Relaxed structures from a DFT study of interstitial O near the interface of amorphous Al2O3 on amorphous InGaZnO4

They can include metastable forms and reference structures, such as a clean host or a free molecule. Learned potentials proposed many of the starting structures, and made any amorphous part.

A periodic cell (Al104Ga40In40O317Zn40, charge -1, net moment 1 μB), relaxed in HSE06:
541
Lattice="11 11 0 -11 11 0 0 0 25.6374" pbc="T T T"
O -3.411 9.47 0.241
O 7.582 9.464 0.216
O 0.277 9.918 0.242
O 0.257 20.899 0.223
Ga -2.69 3.738 0.283
Ga -2.706 14.754 0.301
In 2.586 3.941 0.467
In 2.593 14.951 0.49
O -5.297 7.191 0.628
O 5.706 7.184 0.629
Zn -4.156 11.213 0.609
Zn 6.915 11.231 0.646
Zn -7.418 11.525 0.672
Zn 3.577 11.54 0.673
O -2.003 5.313 1.043
Ga -5.307 5.313 1.073
In -0.032 6.126 1.131
In -7.419 7.528 1.073
In 3.587 7.511 1.053
O 1.406 7.706 1.107
In -1.585 9.086 1.091
Ga -5.316 16.294 1.067
O -2.024 16.332 1.063
In -0.048 17.132 1.149
O 1.384 18.703 1.108
In -1.591 20.067 1.051
O -5.141 14.221 1.175
O 5.857 14.231 1.165
O 3.833 5.392 1.265
O 3.839 16.404 1.294
O -1.929 2.677 1.611
Zn -0.018 2.866 1.595
O -7.673 9.758 1.552
O 3.355 9.8 1.572
O -7.957 13.207 1.607
O 3.08 13.21 1.63
O -1.939 13.684 1.606
Zn -0.033 13.885 1.633
O 0.378 0.941 1.716
O 0.397 11.962 1.732
Zn -9.543 9.638 1.822
Zn 1.479 9.635 1.825
O -5.398 11.309 2.143
O 0.913 4.45 2.159
O 0.898 15.471 2.198
O 5.798 11.293 2.298
O -1.338 7.5 2.518
O 8.808 10.551 2.494
O -1.333 18.525 2.518
O -2.158 10.495 2.613
Ga -5.196 13.065 2.554
Ga 5.814 13.111 2.559
O -4.608 5.576 2.863
Zn -2.56 5.768 2.889
O -4.628 16.558 2.856
Zn -2.562 16.778 2.919
O -6.651 7.719 3.086
O 4.3 7.694 3.061
Ga -0.591 11.293 3.119
Ga 10.373 11.285 3.092
In -6.65 9.905 3.4
Ga -8.141 13.003 3.406
Ga 2.859 13.005 3.425
Zn -2.154 2.851 3.519
O 0.433 9.692 3.488
In 4.282 9.866 3.455
Zn -2.186 13.805 3.522
O 0.413 20.719 3.493
O 1.091 6.687 3.661
O 1.086 17.719 3.726
O -3.858 12.917 3.812
O 7.161 13.035 3.813
Ga 1.365 4.842 3.931
Ga -0.234 7.931 3.941
O -6.389 13.64 3.875
O 4.606 13.666 3.871
Zn -5.984 15.64 3.991
Zn 4.994 15.699 3.994
Ga 1.327 15.862 3.979
Ga -0.242 18.97 3.952
In 7.391 10.904 4.142
O -8.075 11.318 4.066
O 2.905 11.322 4.111
O -1.763 15.519 4.245
O 1.653 2.974 4.346
O -1.744 4.556 4.251
Zn 2.893 7.093 4.254
In 6.018 7.317 4.271
In -4.937 7.38 4.323
O -4.865 9.452 4.337
Zn 2.922 18.112 4.266
O 6.042 9.376 4.383
In -3.414 10.91 4.4
O 1.664 13.982 4.37
O -0.895 1.449 4.49
O 3.22 5.157 4.541
O -0.921 12.482 4.452
O 3.192 16.169 4.56
Zn 1.619 10.128 5.021
Zn -9.353 10.18 5.017
O -3.107 17.907 5
O -3.092 6.95 5.099
O -7.998 8.833 5.117
O 2.997 8.793 5.136
O 8.742 10.074 5.53
Ga -5.32 13.35 5.53
Ga 5.682 13.383 5.5
O -4.824 15.146 5.526
O 6.141 15.189 5.54
Zn 0.064 13.797 5.625
Zn 0.113 2.93 5.66
O -0.328 8.059 5.729
O -0.387 19.101 5.744
O 0.837 4.869 5.825
O -2.113 10.146 5.83
O 6.562 11.862 5.94
O 0.784 15.845 5.866
In -2.786 16.01 5.941
In -2.774 5.019 5.962
O -5.956 6.834 6.107
O 5.086 6.792 6.116
O -4.398 11.885 6.075
In 2.764 4.001 6.328
In 2.727 14.95 6.314
In 9.764 11.533 6.527
O 4.101 13.248 6.553
O -6.916 13.295 6.554
In -2.357 19.226 6.577
Zn 0.283 6.475 6.704
In -2.267 8.217 6.703
O -10.188 10.718 6.707
Zn 0.266 17.507 6.692
O 0.944 10.656 6.768
In 3.899 8.237 6.939
In -7.131 8.311 6.922
O -1.296 2.593 7.044
In -1.1 11.412 7.094
Zn -8.295 11.905 7.142
Zn 2.725 11.859 7.082
O -1.309 13.519 7.119
O 1.436 13.462 7.148
O 1.453 2.538 7.191
O 4.176 10.331 7.305
O -1.578 6.232 7.382
O -6.877 10.39 7.37
Zn 5.568 16.336 7.36
Zn -5.388 16.363 7.411
O -1.627 17.305 7.355
O 1.797 7.561 7.603
O 1.693 18.666 7.598
In 6.351 10.8 7.673
O -3.582 4.415 7.781
O -3.998 8.802 7.81
O 7.03 8.79 7.805
In -4.662 10.834 7.823
O -3.581 15.463 7.787
Ga 0.881 9.161 7.879
O 3.91 15.426 7.946
Ga 0.777 20.276 7.897
O 3.934 4.493 7.976
O 8.405 11.412 8.179
O -0.842 8.891 8.472
O -2.659 11.394 8.519
In 8.043 13.546 8.516
In -2.983 13.587 8.547
Ga -6.693 13.732 8.543
Ga 4.357 13.672 8.523
O 6.033 12.86 8.646
O -5 12.981 8.645
O -0.901 20.052 8.661
In 0.194 3.035 8.806
In 0.213 14.03 8.761
Zn -2.45 5.473 9.035
O -6.847 8.268 8.993
O 4.195 8.278 9.038
Zn -2.466 16.564 9
O 3.287 12.11 9.081
O -7.752 12.222 9.098
Ga 3.865 10.168 9.192
O -5.16 5.98 9.265
O 5.903 6.077 9.323
O 1.962 9.688 9.346
O -9.093 9.775 9.326
Ga -7.187 10.147 9.279
O -0.126 11.977 9.274
O -0.092 1.102 9.523
Zn 2.239 18.543 9.543
Zn 2.229 7.518 9.598
In -4.731 8 9.562
In 6.274 8.125 9.647
O -1.553 14.858 9.619
O -1.606 3.767 9.67
O 5.67 10.351 9.81
O -5.434 10.505 9.86
O 1.552 3.971 10.048
In 9.319 10.957 10.042
Zn 1.578 11.474 10.012
O 1.596 14.866 10.02
Ga -1.06 7.943 10.091
Zn -9.374 11.55 10.077
O -2.683 7.033 10.194
Ga -1.038 18.936 10.186
O 4.441 14.373 10.347
O -2.705 18.078 10.255
Ga 4.68 5.29 10.425
O -6.573 14.437 10.407
Ga 4.646 16.225 10.41
O 0.461 17.947 10.417
O 0.439 6.958 10.453
In -1.681 11.25 10.492
Zn 6.073 12.224 10.557
Zn -5.054 12.467 10.556
O 8.02 12.524 10.605
O -3.094 12.808 10.685
O 3.2 6.407 10.801
O 3.154 17.377 10.79
Ga 2.746 3.089 11.199
Ga 2.8 13.966 11.169
O -1.257 9.386 11.289
O -1.338 20.391 11.35
O -5.114 8.321 11.596
O -7.616 9.371 11.594
O 2.053 12.365 11.619
In 1.211 16.346 11.613
In 1.037 5.346 11.692
O -8.896 12.45 11.679
In -1.848 14.108 11.684
In -1.911 2.879 11.781
O 3.325 9.329 11.895
Zn -3.572 6.39 12.033
Ga -6.753 7.479 11.966
Ga 4.171 7.495 12.031
O 5.848 8.449 12.005
Zn -3.536 17.355 12.014
O -5.667 5.85 12.081
O 5.386 5.902 12.1
Zn -5.753 10.16 12.062
O 5.182 12.19 12.242
O -0.101 3.615 12.334
O -5.737 12.104 12.268
O -0.099 14.807 12.308
O -2.928 4.607 12.431
Zn 4.922 10.309 12.435
O -0.918 12.084 12.379
O 2.803 15.174 12.521
O -2.989 15.606 12.475
O 2.715 4.284 12.577
O -0.934 1 12.775
Ga 0.866 1.289 13.002
Ga -8.815 9.161 12.972
Ga 0.849 12.215 12.988
Ga -1.244 8.942 13.097
O -2.77 7.861 13.201
Ga -1.284 20.015 13.182
O -2.75 18.798 13.291
O 0.483 19.326 13.335
Ga 2.205 9.065 13.37
Zn 4.305 4.812 13.469
O 3.189 7.337 13.547
O 0.449 8.257 13.536
Zn 4.314 15.792 13.482
O 3.174 18.619 13.478
O 0.341 5.634 13.715
Ga -5.067 12.899 13.731
Ga 5.912 12.993 13.691
O 7.76 13.17 13.691
O 0.693 16.648 13.68
Ga 6.616 8.444 13.818
O -9.405 10.715 13.791
O 1.45 10.734 13.907
O -3.22 13.161 13.881
O -4.967 10.037 13.987
O -5.186 14.716 14.039
O 5.849 14.78 14.042
Al 0.002 3.958 14.133
Al -3.308 4.089 14.08
O 6.191 10.198 14.104
Al -3.332 15.046 14.11
Al 0.046 15.054 14.1
Ga -4.104 8.442 14.327
O 0.815 13.444 14.313
O 0.925 2.439 14.378
O -1.486 10.064 14.548
Al 0.661 18.074 14.613
O 9.53 9.956 14.74
Al 0.448 6.969 14.796
In 9.259 12.098 14.801
O -1.631 3.691 14.872
In -1.781 12.104 14.913
O -1.607 14.906 14.851
O -5.485 7.466 15.011
O -3.579 5.604 15.055
O 3.044 9.225 15.133
O -3.622 16.566 15.075
O -7.553 9.533 15.189
Al -7.318 7.555 15.279
O 5.693 7.594 15.256
Al -6.055 10.538 15.274
O -5.986 12.318 15.256
O 4.027 16.672 15.302
O 4.063 5.681 15.363
Al 3.544 7.489 15.35
O 5.278 12.462 15.392
Al -9.059 10.445 15.518
O -0.789 18.257 15.587
Al 1.883 10.439 15.666
Al 6.135 10.945 15.709
O 1.982 17.91 15.719
O 3.029 3.372 15.842
O 1.881 6.734 15.755
O -0.97 7.354 15.803
O 3.014 14.405 15.805
Al -5.239 5.823 15.864
Al -5.249 16.703 15.873
O -3.136 8.402 15.984
O 0.645 15.285 16.011
Al 2.415 16.098 16.033
Al -2.351 17.485 15.968
Al 1.383 2.482 16.113
O 0.636 4.233 16.054
Al 2.398 5.019 16.094
Al -1.217 9.156 16.089
Al 1.366 13.528 16.057
Al -2.581 6.564 16.227
O 7.775 11.359 16.219
Al -1.141 19.958 16.227
O -3.228 11.299 16.345
O -8.778 11.933 16.32
O 2.185 12.002 16.315
O 0.616 20.57 16.311
O 8.164 8.193 16.373
Al -6.438 13.712 16.373
Al 4.566 13.817 16.409
O -0.481 1.852 16.527
O 0.477 9.653 16.45
O -0.541 12.914 16.463
Al -1.225 3.56 16.696
Al -1.213 14.624 16.668
O 5.511 9.735 16.813
O -5.5 9.905 16.799
O -5.291 15.064 16.758
O 5.678 15.182 16.797
Al 6.487 8.191 16.941
O -2.021 5.131 17.197
Al -3.78 9.641 17.154
O 8.028 13.843 17.243
O -2.945 13.861 17.224
O -2.096 16.2 17.188
O -7.067 7.639 17.271
O 3.925 7.651 17.286
O -4.156 6.325 17.355
O -4.443 17.354 17.42
O -2.021 9.996 17.523
Al -3.742 4.402 17.615
Al -3.756 15.381 17.603
O 2.732 10.194 17.743
O -8.147 10.145 17.828
Al 7.863 12.192 17.776
O 2.467 16.248 17.81
O 2.494 5.176 17.862
Al -6.689 9.219 17.885
Al 4.164 9.296 17.855
Al -3.036 12.239 17.868
O -6.673 12.887 17.909
O 4.26 12.969 17.924
O 1.514 13.625 18.048
Al 1.118 20.584 18.027
O 1.557 2.547 18.057
Al 2.605 12.076 18.148
Al 1.02 9.585 18.18
Al -8.326 12.011 18.153
Al 2.724 17.892 18.322
Al 2.747 6.83 18.351
O -0.858 20.096 18.352
O -0.662 3.502 18.511
O -0.675 14.579 18.48
Al -0.118 1.768 18.591
O 1.424 7.91 18.577
O 6.454 11.55 18.634
Al 1.146 15.346 18.638
O 1.362 18.962 18.59
Al 1.142 4.27 18.679
O 6.711 8.488 18.716
O -4.144 8.721 18.671
O -4.437 11.501 18.699
O 9.302 11.814 18.729
Al -0.093 12.876 18.739
O -10.142 11.168 18.798
O -0.585 9.118 18.946
O 0.87 11.273 18.85
O 0.104 16.782 18.887
O 0.135 5.721 18.973
Al -3.78 6.982 19.008
O -1.681 12.067 18.986
Al -1.568 5.052 19.202
O -2.044 6.875 19.23
Al -1.557 16.082 19.212
Al -3.807 17.789 19.161
Al -0.249 7.415 19.347
O -3.529 15.76 19.327
O -2.068 17.869 19.347
Al -0.315 18.46 19.25
O -3.48 4.665 19.353
Al -5.861 12.501 19.467
Al 5.093 12.535 19.462
O 4.539 9.346 19.638
Al 9.482 10.283 19.57
O -6.38 9.319 19.681
Al -1.507 10.425 19.676
Al 6.365 9.982 19.776
O 3.499 6.702 19.949
Al -4.59 10.001 19.926
O -7.64 11.895 19.9
O 3.339 11.904 19.894
O 3.482 17.758 19.926
O -4.986 6.462 20.232
O 1.895 15.291 20.335
O 0.461 1.89 20.416
O 1.912 4.202 20.355
O 5.972 6.396 20.391
O -4.98 13.799 20.432
O 5.953 13.83 20.447
O 8.004 10.145 20.452
O 0.513 12.982 20.486
O -2.971 10.232 20.58
Al 4.852 7.768 20.745
Al -10.032 11.177 20.682
Al 6.227 15.673 20.715
Al -6.121 7.764 20.761
O -8.924 9.75 20.836
O 2.038 9.77 20.845
Al 0.974 11.245 20.752
Al -4.833 15.623 20.795
Al -7.249 10.462 20.935
Al 3.738 10.475 20.939
O -5.426 11.372 20.91
O 5.579 11.371 20.87
O -1.221 15.72 20.935
O -1.24 4.742 20.952
Al 2.97 16.514 21.047
O 0.099 18.5 20.981
O -0.551 21.318 21.012
Al 2.968 5.451 21.064
O 0.109 7.449 21.079
O -0.589 10.526 21.162
Al 1.307 2.961 21.468
O -4.741 8.788 21.489
O 6.193 8.809 21.453
Al 1.357 14.059 21.499
O 4.396 4.548 21.634
O 4.408 15.638 21.622
Al 0.075 5.754 21.832
Al 1.661 8.174 21.791
Al -4.366 12.677 21.814
Al 6.586 12.697 21.785
Al 0.057 16.804 21.791
Al 1.664 19.177 21.757
O -7.365 8.24 22.005
O 3.607 8.263 21.995
Al 7.601 9.632 22.094
O 1.825 17.31 22.13
O 1.856 6.259 22.16
Al -3.345 9.629 22.182
O 8.255 13.354 22.218
O -3.805 4.889 22.281
O -2.716 13.361 22.255
O -3.798 15.854 22.304
Al -2.137 4.194 22.377
Al -2.11 15.21 22.391
O -10.014 11.451 22.497
O -8.308 13.428 22.507
O 2.737 13.505 22.513
O 0.443 3.95 22.617
O 1.053 11.502 22.563
O 0.462 15.017 22.642
O -7.148 10.909 22.738
O 3.883 10.951 22.744
Al -0.401 21.225 22.827
Al -0.36 10.284 22.901
Al -6.853 14.342 22.904
Al 4.19 14.428 22.902
O -1.896 9.079 23.032
O 9.057 9.074 22.952
O -3.986 11.114 23.02
O 7.019 11.121 22.984
O -1.178 5.918 23.133
O -5.373 13.405 23.103
O 5.629 13.423 23.119
O -1.211 16.953 23.069
O 0.789 8.883 23.288
Al -8.548 11.821 23.295
Al 2.515 11.898 23.323
O 0.763 19.855 23.259
O -5.94 6.472 23.588
O 5.045 6.472 23.572
Al -6.841 7.925 23.638
Al 4.155 7.932 23.62
Al -4.399 5.771 23.705
Al -5.646 10.839 23.686
Al 5.373 10.844 23.704
Al -4.419 16.763 23.701
Al -1.72 18.47 23.745
Al -1.686 7.456 23.777
Al 8.68 12.698 23.83
Al -2.283 12.737 23.871
O 9.983 11.511 24.137
O -1.698 3.523 24.174
O -3.394 7.171 24.191
O -5.622 9.143 24.244
O 5.376 9.143 24.232
O -0.983 11.557 24.2
O -1.67 14.555 24.202
O -3.412 18.165 24.179
Al 0.086 3.914 24.307
Al 0.115 14.937 24.332
O -6.927 14.483 24.664
O 4.084 14.509 24.674
O 2.844 8.058 24.756
O 2.831 19.043 24.754
Al 1.055 8.409 25.016
O -8.861 11.512 24.956
O 2.168 11.553 24.974
Al -5.276 13.655 25.003
Al 5.727 13.661 25.009
Al 1.043 19.39 25
O -4.298 4.614 25.089
O -5.823 11.832 25.147
O -4.313 15.613 25.09
O 1.004 5.102 25.202
O -0.714 7.671 25.246
Al -4.427 8.224 25.188
Al 6.562 8.219 25.178
O 5.204 11.822 25.191
O -3.497 12.966 25.163
O 7.508 12.951 25.163
O 1.014 16.136 25.226
O -0.735 18.663 25.21
O 0.546 2.543 25.309
O 0.594 13.583 25.346
Al 0.429 0.722 25.478
Al 0.459 11.753 25.506
